Tetragonal Mo4CrSi3 from first principles

The starting structure is a guess, made by putting other elements into another crystal's structure, and relaxing or resizing it with learned potentials.

Method
Structure relaxed by r2SCAN in the program VASP. Relaxed separately: PBEsol (VASP) and the machine-learned potential MACE-MPA-0.

Computing times, on virtual CPUs of a shared Intel Xeon server
Method | k-points | One run
r2SCAN (VASP) | 7×7×7 | not given
r2SCAN (GPAW) | 7×7×7 | 9 min on 8 CPUs
PBEsol (VASP) | 7×7×7 | not given
MACE-MPA-0 | n/a | under 1 s on 1 CPU
One run is the wall time to compute the 16-atom cell from scratch, at fixed geometry with those k-points, plus any analysis of its bands, orbitals and charges, which differs between methods.

The properties listed below are for a state with no moment on Cr. The density of states is a broadened average over interpolated bands, and can be 20% or more from the value at the Fermi level itself. The k-mesh alone can make changes of about 3% in the density of states, so its trend here is hardly resolved.

Properties
Method | Formation energy (eV/atom) | Volume per atom (Å³) | Bulk modulus (GPa) | Density of states within 0.4 eV of E_F (states/eV per atom)
r2SCAN | −0.364 | 13.68 | n/a | 0.65
PBEsol | −0.462 | 13.52 | n/a | 0.70
MACE-MPA-0 | −0.398 | 13.68 | 264 | n/a

It has no band gap in r2SCAN, and the states at the Fermi level are mainly Mo d and Cr d.

Stability
At 0 K, MACE-MPA-0 finds no imaginary vibration at the zone centre.

Structure
The crystal is tetragonal (I4/mcm). Its primitive cell in POSCAR format:
Mo4CrSi3
1.0
-4.789 -2.3862 -4.789
4.789 -2.3862 4.789
-4.789 2.3862 4.789
Si Cr Mo
6 2 8
Direct
0.75 0.75 0
0.25 0.25 0
0.1592 0.6592 0.8184
0.8408 0.3408 0.1816
0.6592 0.8408 0.5
0.3408 0.1592 0.5
0.25 0.75 0.5
0.75 0.25 0.5
0.7254 0.58 0.3054
0.2746 0.42 0.6946
0.58 0.2746 0.8546
0.42 0.7254 0.1454
0.7746 0.08 0.8546
0.2254 0.92 0.1454
0.92 0.7746 0.6946
0.08 0.2254 0.3054